Relaxed structures: Fm-3m LaBi(100) on Pm-3m BaSnO3(100)

4 cells of LaBi(100) on 5 of BaSnO3(100), with [01-1] along [012]; the film is strained by −1.7% and −1.7% in the plane and +0.4% along its normal. The learned potential PET-MAD placed the film on the substrate, for up to three pairs of terminations. DFT then relaxed up to 6 Å on each side of the interface, with the rest of the substrate held and the rest of the film rigid, and the same atoms of each slab alone.

The interface (25 Ba, 16 Bi, 16 La, 75 O and 25 Sn atoms), relaxed in r2SCAN+rVV10:
157
Lattice="4.1233 8.2465 0 -8.2465 4.1233 0 0 0 44.8" pbc="T T F"
O -2.065 2.06 6.728
O -6.188 6.183 6.728
O -2.065 6.183 6.728
O 2.059 6.183 6.728
O -2.065 10.307 6.728
Ba -8.245 4.122 6.852
Ba -4.122 4.122 6.852
Ba 0.001 4.122 6.852
Ba -4.122 8.245 6.852
Ba 0.001 8.245 6.852
Sn -2.063 2.059 8.766
O 0 2.06 8.788
O -6.184 4.122 8.788
O -2.061 4.122 8.788
Sn -6.186 6.183 8.766
O -4.123 6.183 8.788
Sn -2.063 6.183 8.766
O 0 6.183 8.788
Sn 2.061 6.183 8.766
O -6.184 8.245 8.788
O -2.061 8.245 8.788
O 2.062 8.245 8.788
O -4.123 10.307 8.788
Sn -2.063 10.306 8.766
O 0 10.307 8.788
O -2.063 2.062 10.837
O -6.186 6.185 10.837
O -2.063 6.185 10.837
O 2.061 6.185 10.837
O -2.063 10.309 10.837
Ba -4.126 4.12 10.866
Ba -0.003 4.12 10.866
Ba -4.126 8.244 10.866
Ba -0.002 8.244 10.866
Ba 4.121 8.244 10.866
O -4.123 2.062 12.9
Sn -2.062 2.062 12.9
O 0 2.062 12.9
O -6.185 4.123 12.9
O -2.062 4.123 12.9
O 2.062 4.123 12.9
Sn -6.185 6.185 12.9
O -4.123 6.185 12.9
Sn -2.062 6.185 12.9
O 0 6.185 12.9
Sn 2.062 6.185 12.9
O -2.062 8.247 12.9
O 2.062 8.246 12.9
O -4.123 10.308 12.9
Sn -2.062 10.308 12.9
Ba 0 0 14.962
O -2.062 2.062 14.962
Ba -4.123 4.123 14.962
Ba 0 4.123 14.962
O -6.185 6.185 14.962
O -2.062 6.185 14.962
O 2.062 6.185 14.962
Ba -4.123 8.246 14.962
Ba 0 8.246 14.962
O -2.062 10.308 14.962
O -4.123 2.062 17.024
Sn -2.062 2.062 17.024
O 0 2.062 17.024
O -6.185 4.123 17.024
O -2.062 4.123 17.024
O 2.062 4.123 17.024
Sn -6.185 6.185 17.024
O -4.123 6.185 17.024
Sn -2.062 6.185 17.024
O 0 6.185 17.024
Sn 2.062 6.185 17.024
O -2.062 8.247 17.024
O 2.062 8.246 17.024
O -4.123 10.308 17.024
Sn -2.062 10.308 17.024
Ba 0 0 19.085
O -2.062 2.062 19.085
Ba -4.123 4.123 19.085
Ba 0 4.123 19.085
O -6.185 6.185 19.085
O -2.062 6.185 19.085
O 2.062 6.185 19.085
Ba -4.123 8.246 19.085
Ba 0 8.246 19.085
O -2.062 10.308 19.085
O -4.129 2.076 21.102
Sn -2.076 2.067 21.145
Sn -2.046 6.18 21.144
O 0.006 6.17 21.1
Sn 2.068 6.2 21.144
O -2.076 8.241 21.101
O 2.077 8.253 21.101
Sn -2.067 10.293 21.145
O 0.007 2.104 21.18
O -6.226 4.13 21.18
O -2.061 4.123 21.208
O -4.128 6.144 21.179
Sn -6.184 6.185 21.157
O -6.142 8.241 21.179
O -4.123 10.309 21.208
Ba 0.011 0.108 23.216
O -2.121 1.869 23.193
Ba -4.229 4.132 23.216
Ba 0.107 4.115 23.214
O 1.868 6.247 23.191
O -1.999 6.378 23.192
Ba -4.13 8.141 23.215
Ba 0 8.248 23.225
O -1.869 10.247 23.194
O -6.182 6.187 23.351
O -2.059 4.123 24.628
O -4.123 10.309 24.628
Sn -2.172 2.212 25.205
Sn -1.946 6.035 25.203
Sn 2.212 6.299 25.202
Sn -2.212 10.197 25.207
O -0.086 2.066 25.535
O -4.231 2.168 25.486
O -6.187 4.035 25.534
O 2.069 4.216 25.537
O 0.112 6.083 25.487
Sn -6.181 6.187 25.493
O -4.029 6.18 25.536
O -2.163 8.137 25.487
O 2.169 8.357 25.487
La -0.901 0.916 27.705
La -5.027 3.214 27.703
La 0.925 5.038 27.71
La -3.199 7.334 27.709
Bi -2.052 4.125 28.014
Bi -4.11 10.31 28.014
Bi 0.011 8.25 28.162
Bi -6.175 6.188 28.383
Bi -1.008 1.022 31.318
Bi -5.128 3.09 31.317
Bi 1.047 5.149 31.318
Bi -3.073 7.217 31.317
La -2.041 4.119 31.355
La 0.022 8.243 31.369
La -4.101 10.305 31.355
La -6.163 6.181 31.472
La -1.007 1.025 34.701
La -5.131 3.087 34.701
Bi -2.042 4.119 34.66
La 1.054 5.149 34.701
Bi -6.165 6.181 34.66
La -3.069 7.21 34.701
Bi 0.02 8.242 34.66
Bi -4.103 10.304 34.66
La -2.04 4.125 37.878
La -6.163 6.186 37.878
La 0.022 8.248 37.878
La -4.102 10.31 37.878
Bi -1.01 1.032 38.009
Bi -5.133 3.093 38.009
Bi 1.052 5.155 38.009
Bi -3.072 7.217 38.009

The strained slab of Fm-3m LaBi(100) alone (16 Bi and 16 La atoms), relaxed in r2SCAN+rVV10:
32
Lattice="4.1233 8.2465 0 -8.2465 4.1233 0 0 0 23.04" pbc="T T F"
Bi -2.035 4.116 6.478
Bi -6.158 6.177 6.476
Bi 0.027 8.239 6.476
Bi -4.096 10.3 6.478
La -1.004 1.023 6.637
La -5.127 3.085 6.637
La 1.058 5.146 6.637
La -3.066 7.208 6.637
Bi -1.004 1.021 9.892
Bi -5.127 3.083 9.891
La -2.035 4.114 9.854
Bi 1.058 5.144 9.892
La -6.158 6.175 9.853
Bi -3.065 7.206 9.892
La 0.026 8.237 9.853
La -4.096 10.299 9.854
La -1.002 1.018 13.212
La -5.125 3.079 13.212
Bi -2.036 4.111 13.171
La 1.06 5.141 13.212
Bi -6.159 6.173 13.171
La -3.063 7.202 13.212
Bi 0.026 8.234 13.171
Bi -4.097 10.296 13.171
La -2.034 4.117 16.389
La -6.157 6.179 16.389
La 0.028 8.24 16.389
La -4.096 10.302 16.389
Bi -1.004 1.024 16.52
Bi -5.128 3.086 16.52
Bi 1.057 5.147 16.52
Bi -3.066 7.209 16.52

The interface (25 Ba, 16 Bi, 16 La, 75 O and 25 Sn atoms), relaxed in r2SCAN+rVV10:
157
Lattice="4.1233 8.2465 0 -8.2465 4.1233 0 0 0 46.08" pbc="T T F"
O -0.001 2.059 6.944
O -6.182 4.122 6.944
O -2.059 4.122 6.944
O -4.124 6.182 6.944
O -0.001 6.182 6.944
O -6.182 8.245 6.944
O -2.059 8.245 6.944
O 2.064 8.245 6.944
O -4.124 10.306 6.944
O -0.001 10.306 6.944
Sn -2.063 2.06 6.962
Sn -6.187 6.184 6.962
Sn -2.063 6.184 6.962
Sn 2.06 6.184 6.962
Sn -2.063 10.307 6.962
Ba -4.125 4.12 8.935
Ba -0.002 4.12 8.935
Ba -4.125 8.243 8.935
Ba -0.002 8.243 8.935
Ba 4.122 8.243 8.935
O -2.062 2.061 8.989
O -6.185 6.184 8.989
O -2.062 6.184 8.989
O 2.062 6.184 8.989
O -2.062 10.307 8.989
O -4.123 2.061 11.045
O 0.001 2.061 11.045
O -6.183 4.122 11.045
O -2.059 4.122 11.045
O -4.123 6.184 11.045
O 0.001 6.184 11.045
O -6.183 8.245 11.045
O -2.059 8.245 11.045
O 2.064 8.245 11.045
O -4.122 10.308 11.045
Sn -2.061 2.06 11.05
Sn -6.184 6.183 11.05
Sn -2.061 6.183 11.05
Sn 2.062 6.183 11.05
Sn -2.061 10.306 11.05
Ba 0 0 13.105
O -2.062 2.062 13.105
Ba -4.123 4.123 13.105
Ba 0 4.123 13.105
O -6.185 6.185 13.105
O -2.062 6.185 13.105
O 2.062 6.185 13.105
Ba -4.123 8.246 13.105
Ba 0 8.246 13.105
O -2.062 10.308 13.105
O -4.123 2.062 15.167
Sn -2.062 2.062 15.167
O 0 2.062 15.167
O -6.185 4.123 15.167
O -2.062 4.123 15.167
O 2.062 4.123 15.167
Sn -6.185 6.185 15.167
O -4.123 6.185 15.167
Sn -2.062 6.185 15.167
O 0 6.185 15.167
Sn 2.062 6.185 15.167
O -2.062 8.247 15.167
O 2.062 8.246 15.167
O -4.123 10.308 15.167
Sn -2.062 10.308 15.167
Ba 0 0 17.228
O -2.062 2.062 17.228
Ba -4.123 4.123 17.228
Ba 0 4.123 17.228
O -6.185 6.185 17.228
O -2.062 6.185 17.228
O 2.062 6.185 17.228
Ba -4.123 8.246 17.228
Ba 0 8.246 17.228
O -2.062 10.308 17.228
O -4.123 2.062 19.29
Sn -2.062 2.062 19.29
O 0 2.062 19.29
O -6.185 4.123 19.29
O -2.062 4.123 19.29
O 2.062 4.123 19.29
Sn -6.185 6.185 19.29
O -4.123 6.185 19.29
Sn -2.062 6.185 19.29
O 0 6.185 19.29
Sn 2.062 6.185 19.29
O -2.062 8.247 19.29
O 2.062 8.246 19.29
O -4.123 10.308 19.29
Sn -2.062 10.308 19.29
O -2.094 2.117 21.339
Ba -4.125 4.123 21.319
Ba -0.015 4.14 21.328
O -6.157 6.132 21.338
O 2.059 6.185 21.347
Ba -4.112 8.248 21.322
Ba -0.014 8.246 21.322
Ba -4.111 12.353 21.328
O -2.051 6.217 21.377
O -2.073 10.276 21.376
O -0.003 2.063 23.297
O 2.057 4.146 23.279
O 2.059 8.225 23.276
Sn -2.057 2.045 23.378
Sn -6.195 6.202 23.377
O -4.119 6.184 23.379
Sn 2.057 6.186 23.398
O -0.011 10.311 23.385
O -6.186 4.095 23.478
O -2.067 4.152 23.484
Sn -2.099 6.205 23.485
O -0.067 6.175 23.505
O -4.064 10.318 23.498
Sn -2.032 10.291 23.484
O -2.064 8.248 23.575
Ba -4.127 4.125 25.302
Ba 0.031 0.082 25.377
O -2.002 1.939 25.365
Ba -0.038 4.036 25.381
O 2.059 6.19 25.394
O -6.246 6.305 25.363
Ba 0.176 8.181 25.363
Ba -4.309 8.315 25.359
O -2.363 6.185 25.78
O -1.786 10.318 25.776
La -2.86 6.184 28.113
La -1.312 10.328 28.111
Bi -2.094 3.081 28.6
Bi -6.208 5.19 28.597
Bi 0.053 7.246 28.786
Bi -4.23 9.271 28.781
La 1.004 4.101 29.097
La 3.065 8.293 29.092
Bi -3.122 6.199 32.035
Bi -1.066 10.322 32.035
La -2.149 3.138 32.061
La -6.162 5.135 32.062
La -0.081 7.254 32.11
La -4.106 9.267 32.109
Bi 0.997 4.127 32.225
Bi 3.062 8.27 32.222
Bi -2.096 3.107 35.424
Bi -6.22 5.168 35.424
Bi -0.035 7.23 35.424
Bi -4.158 9.292 35.424
La 0.999 4.136 35.465
La -3.124 6.198 35.465
La 3.061 8.26 35.465
La -1.062 10.321 35.465
La -2.095 3.113 38.642
La -6.218 5.174 38.642
La -0.033 7.236 38.642
La -4.157 9.298 38.642
Bi 0.997 4.143 38.773
Bi -3.127 6.205 38.773
Bi 3.058 8.266 38.773
Bi -1.065 10.328 38.773
